Relaxed structures: R-3 CaPdF6(11-20) on I4/mmm SnF4(001)

2 cells of CaPdF6(11-20) on 5 of SnF4(001), with [1-10-1] along [110]; the film is strained by +1.1% and −4.9% in the plane and +0.8% along its normal. The learned potential PET-MAD placed the film on the substrate, for up to three pairs of terminations. DFT then relaxed up to 6 Å on each side of the interface, with the rest of the substrate held and the rest of the film rigid, and the same atoms of each slab alone.

The interface (16 Ca, 196 F, 16 Pd and 25 Sn atoms), relaxed in r2SCAN+rVV10:
253
Lattice="4.0647 4.0647 0 -12.1941 8.1294 0 0 0 53.76" pbc="T T F"
F -4.076 4.065 6.793
F -0.011 4.065 6.793
F 4.053 4.065 6.793
F -8.141 8.13 6.793
F -4.076 8.13 6.793
F -0.002 2.03 8.655
Sn -4.068 4.061 8.67
F -2.037 4.061 8.655
Sn -0.004 4.061 8.67
F 2.028 4.061 8.655
Sn 4.061 4.061 8.67
F -8.131 6.095 8.655
F -4.066 6.095 8.655
F -0.002 6.095 8.655
F -10.166 8.126 8.655
Sn -8.133 8.126 8.67
F -6.101 8.126 8.655
Sn -4.068 8.126 8.67
F -2.037 8.126 8.655
F -8.131 10.159 8.655
F -0.004 0.002 10.56
F -4.069 4.067 10.56
F -0.004 4.067 10.56
F -8.133 8.132 10.56
F -4.069 8.132 10.56
F -2.034 2.034 10.693
F 2.03 2.034 10.693
F -6.099 6.099 10.693
F -2.034 6.099 10.693
F -6.099 10.163 10.693
Sn -2.032 2.032 12.585
F 0 2.032 12.585
Sn 2.032 2.032 12.585
F -6.097 4.065 12.585
F -2.032 4.065 12.585
F 2.032 4.065 12.585
F -8.129 6.097 12.585
Sn -6.097 6.097 12.585
F -4.065 6.097 12.585
Sn -2.032 6.097 12.585
F 0 6.097 12.585
F -10.162 8.129 12.585
F -6.097 8.129 12.585
F -8.129 10.162 12.585
Sn -6.097 10.162 12.585
F 0 0 14.488
F -2.032 2.032 14.485
F 2.032 2.032 14.485
F -4.065 4.065 14.488
F 0 4.065 14.488
F -6.097 6.097 14.485
F -2.032 6.097 14.485
F -8.129 8.129 14.488
F -4.065 8.129 14.488
F -6.097 10.162 14.485
Sn 0 0 16.388
F 0 2.032 16.388
F -6.097 4.065 16.388
Sn -4.065 4.065 16.388
F -2.032 4.065 16.388
Sn 0 4.065 16.388
F 2.032 4.065 16.388
F -8.129 6.097 16.388
F -4.065 6.097 16.388
F 0 6.097 16.388
F -10.162 8.129 16.388
Sn -8.129 8.129 16.388
F -6.097 8.129 16.388
Sn -4.065 8.129 16.388
F -8.129 10.162 16.388
F 0 0 18.288
F -2.032 2.032 18.291
F 2.032 2.032 18.291
F -4.065 4.065 18.288
F 0 4.065 18.288
F -6.097 6.097 18.291
F -2.032 6.097 18.291
F -8.129 8.129 18.288
F -4.065 8.129 18.288
F -6.097 10.162 18.291
Sn -2.032 2.032 20.191
F 0 2.032 20.191
Sn 2.032 2.032 20.191
F -6.097 4.065 20.191
F -2.032 4.065 20.191
F 2.032 4.065 20.191
F -8.129 6.097 20.191
Sn -6.097 6.097 20.191
F -4.065 6.097 20.191
Sn -2.032 6.097 20.191
F 0 6.097 20.191
F -10.162 8.129 20.191
F -6.097 8.129 20.191
F -8.129 10.162 20.191
Sn -6.097 10.162 20.191
F -3.987 3.963 22.037
F -0.095 0.075 22.133
F -2.047 2.038 22.084
F 2.008 2.053 22.082
F -6.065 6.064 22.073
F -2 6.071 22.077
F -6.113 10.2 22.067
F -4.227 8.262 22.198
F -0.054 4.13 22.297
F -8.118 8.076 22.778
F -3.972 6.127 23.839
F -2.106 8.126 23.802
Sn -4.168 4.128 23.898
Sn 4.05 4.062 24.02
F -7.891 10.229 23.967
F -0.081 2.016 24.114
F -10.228 8.079 24.122
Sn -4.179 8.183 24.088
F 1.996 4.007 24.185
F -2.143 4.077 24.235
Sn -0.071 4.08 24.175
F -0.052 6.151 24.275
F -6.132 7.764 24.311
F -8.35 6.089 24.385
Sn -8.234 8.303 24.674
F -4.557 4.516 25.723
F -3.743 7.942 25.921
F -9.317 9.565 25.859
F -0.048 3.783 26.032
F -8.092 12.086 25.952
F -6.79 9.096 26.171
F -8.445 7.28 26.529
F 2.003 5.193 26.708
F -5.984 6.519 27.035
F -2.647 3.853 27.233
F -0.618 6.316 27.18
Ca 2.725 3.057 27.588
Pd -7.048 7.964 27.716
Ca -4.943 4.602 27.906
Pd -2.971 2.17 28.032
F -8.107 9.398 28.405
F -5.571 8.66 28.662
F 1.328 1.859 28.88
F -1.277 2.254 28.903
F 0.786 4.513 28.899
F -2.755 8.068 29.032
F -7.38 6.831 29.208
F -10.046 7.437 29.329
F -3.81 3.238 29.373
F 3.669 3.897 29.482
F -1.93 5.467 29.465
F -4.51 6.082 29.563
Pd -11.041 8.735 30.312
Ca -0.795 3.768 30.436
Pd -2.948 6.76 30.423
Ca -4.947 9.863 30.464
F -9.475 9.454 31.15
F 0.187 1.919 31.306
F -1.395 7.433 31.287
F -3.941 8.073 31.381
F -6.684 8.82 31.534
F -2.562 2.735 31.564
F -7.132 11.518 31.734
F -3.109 5.464 31.815
F 2.173 4.195 32.048
F -5.958 6.23 32.052
F -0.332 4.914 32.305
F -8.466 6.936 32.32
Ca -4.795 4.573 33.019
Pd 1.302 5.59 33.02
Pd -6.828 7.622 33.02
Ca -8.86 10.67 33.019
F -1.152 2.258 33.746
F -5.216 8.355 33.746
F -3.669 2.909 33.969
F -7.734 9.006 33.969
F 1.514 1.671 34.065
F -2.55 7.769 34.065
F 1.09 4.427 34.524
F -7.039 6.459 34.524
F -1.861 5.221 34.618
F -9.99 7.254 34.618
F 3.755 3.846 34.84
F -4.375 5.878 34.84
Ca -0.731 3.557 35.569
Pd -2.763 6.606 35.569
Pd -10.892 8.639 35.569
Ca -4.795 9.654 35.569
F -1.152 7.339 36.296
F -9.281 9.371 36.296
F 0.396 1.893 36.519
F -3.669 7.989 36.519
F -2.55 2.688 36.615
F -6.615 8.785 36.615
F -2.974 5.443 37.074
F -11.104 7.476 37.074
F 2.204 4.205 37.167
F -5.925 6.238 37.167
F -0.31 4.862 37.389
F -8.44 6.895 37.389
Ca -4.795 4.573 38.119
Pd 1.302 5.59 38.119
Pd -6.828 7.622 38.119
Ca -8.86 10.67 38.119
F -1.152 2.258 38.846
F -5.216 8.355 38.846
F -3.669 2.909 39.069
F -7.734 9.006 39.069
F 1.514 1.671 39.165
F -2.55 7.769 39.165
F 1.09 4.427 39.623
F -7.039 6.459 39.623
F -1.861 5.221 39.717
F -9.99 7.254 39.717
F 3.755 3.846 39.939
F -4.375 5.878 39.939
Ca -0.731 3.557 40.668
Pd -2.763 6.606 40.669
Pd -10.892 8.639 40.669
Ca -4.795 9.654 40.668
F -1.152 7.339 41.395
F -9.281 9.371 41.395
F 0.384 1.88 41.631
F -3.681 7.977 41.631
F -2.472 2.622 41.802
F -6.537 8.719 41.802
F -2.957 5.407 42.15
F -11.086 7.439 42.15
F 2.244 4.091 42.315
F -5.885 6.123 42.315
F -0.221 4.838 42.475
F -8.35 6.87 42.475
Ca -4.729 4.451 43.261
Pd 1.385 5.495 43.274
Pd -6.744 7.527 43.274
Ca -8.794 10.548 43.261
F -1.056 2.09 44.043
F -5.121 8.187 44.043
F -3.478 2.865 44.253
F -7.542 8.963 44.253
F 1.577 1.648 44.409
F -2.488 7.745 44.409
F -1.555 5.178 44.618
F -9.684 7.21 44.618
F 1.141 4.341 44.802
F -6.989 6.374 44.802
F -4.175 5.672 45.02
F -8.239 11.769 45.02
Ca -0.688 3.415 45.772
Pd -2.518 6.372 45.751
Pd -10.647 8.404 45.751
Ca -4.753 9.512 45.772
F -0.924 7.041 46.483
F -9.053 9.073 46.483
F 0.471 1.586 46.743
F -3.594 7.683 46.743
F -2.31 4.846 46.943
F -6.374 10.943 46.943

The strained slab of R-3 CaPdF6(11-20) alone (16 Ca, 96 F and 16 Pd atoms), relaxed in r2SCAN+rVV10:
128
Lattice="4.0647 4.0647 0 -12.1941 8.1294 0 0 0 34.56" pbc="T T F"
F -6.777 8.874 6.881
F 1.865 4.922 7.499
F -2.833 3.749 7.725
F -8.67 7.247 7.781
F -0.703 6.251 7.915
F -6.086 6.424 7.895
Pd -7.098 7.974 8.485
Ca -4.956 4.666 8.606
Pd -3.032 2.131 8.709
Ca 2.756 3.172 8.82
F -8.109 9.542 9.033
F -5.473 8.713 9.278
F -1.296 2.295 9.511
F 1.274 1.801 9.692
F 0.808 4.558 9.768
F -2.685 8.095 9.816
F -3.755 3.315 10.012
F -1.882 5.478 10.151
F -7.382 7.012 10.169
F -4.452 6.088 10.271
F -10.207 7.395 10.313
F 3.572 4.022 10.636
Ca -4.847 9.782 11.094
Ca -0.908 3.763 11.215
Pd -2.896 6.743 11.164
Pd -11.028 8.811 11.26
F -9.373 9.519 11.876
F -1.333 7.382 12.043
F 0.314 2.134 12.166
F -3.881 8.014 12.169
F -2.59 2.703 12.299
F -6.638 8.873 12.344
F -3.073 5.384 12.497
F 2.204 4.226 12.835
F -5.931 6.239 12.833
F -11.163 7.693 12.787
F -8.445 6.923 13.044
F -0.325 4.899 13.06
Ca -4.798 4.579 13.789
Pd 1.298 5.595 13.789
Pd -6.831 7.628 13.789
Ca -8.863 10.676 13.789
F -1.155 2.264 14.516
F -5.22 8.361 14.516
F -3.672 2.914 14.739
F -7.737 9.011 14.739
F 1.511 1.677 14.835
F -2.554 7.774 14.835
F 1.087 4.433 15.294
F -7.042 6.465 15.294
F -1.864 5.227 15.387
F -9.993 7.259 15.387
F 3.751 3.851 15.609
F -4.378 5.884 15.609
Ca -0.734 3.562 16.339
Pd -2.766 6.612 16.339
Pd -10.896 8.644 16.339
Ca -4.798 9.66 16.339
F -1.155 7.345 17.066
F -9.284 9.377 17.066
F 0.392 1.898 17.289
F -3.672 7.995 17.289
F -2.554 2.693 17.385
F -6.619 8.79 17.385
F -2.978 5.449 17.844
F -11.107 7.481 17.844
F 2.201 4.21 17.937
F -5.928 6.243 17.937
F -0.313 4.868 18.159
F -8.443 6.9 18.159
Ca -4.798 4.579 18.889
Pd 1.298 5.595 18.889
Pd -6.831 7.628 18.889
Ca -8.863 10.676 18.889
F -1.155 2.264 19.616
F -5.22 8.361 19.616
F -3.672 2.914 19.839
F -7.737 9.011 19.839
F 1.511 1.677 19.935
F -2.554 7.774 19.935
F 1.087 4.433 20.393
F -7.042 6.465 20.393
F -1.864 5.227 20.487
F -9.993 7.259 20.487
F 3.751 3.851 20.709
F -4.378 5.884 20.709
Ca -0.734 3.562 21.438
Pd -2.766 6.612 21.439
Pd -10.896 8.644 21.439
Ca -4.798 9.66 21.438
F -1.155 7.345 22.165
F -9.284 9.377 22.165
F 0.38 1.885 22.401
F -3.684 7.982 22.401
F -2.475 2.627 22.572
F -6.54 8.724 22.572
F -2.96 5.412 22.919
F -11.089 7.444 22.919
F 2.241 4.096 23.084
F -5.889 6.129 23.084
F -0.224 4.843 23.245
F -8.353 6.875 23.245
Ca -4.733 4.457 24.031
Pd 1.382 5.5 24.044
Pd -6.748 7.533 24.044
Ca -8.797 10.553 24.031
F -1.059 2.095 24.813
F -5.124 8.192 24.813
F -3.481 2.871 25.023
F -7.546 8.968 25.023
F 1.574 1.653 25.179
F -2.491 7.75 25.179
F -1.558 5.183 25.388
F -9.688 7.215 25.388
F 1.137 4.347 25.572
F -6.992 6.379 25.572
F -4.178 5.678 25.79
F -8.242 11.775 25.79
Ca -0.691 3.421 26.542
Pd -2.521 6.377 26.521
Pd -10.651 8.41 26.521
Ca -4.756 9.518 26.542
F -0.927 7.046 27.253
F -9.056 9.078 27.253
F 0.468 1.592 27.513
F -3.597 7.689 27.513
F -2.313 4.851 27.712
F -6.378 10.948 27.712
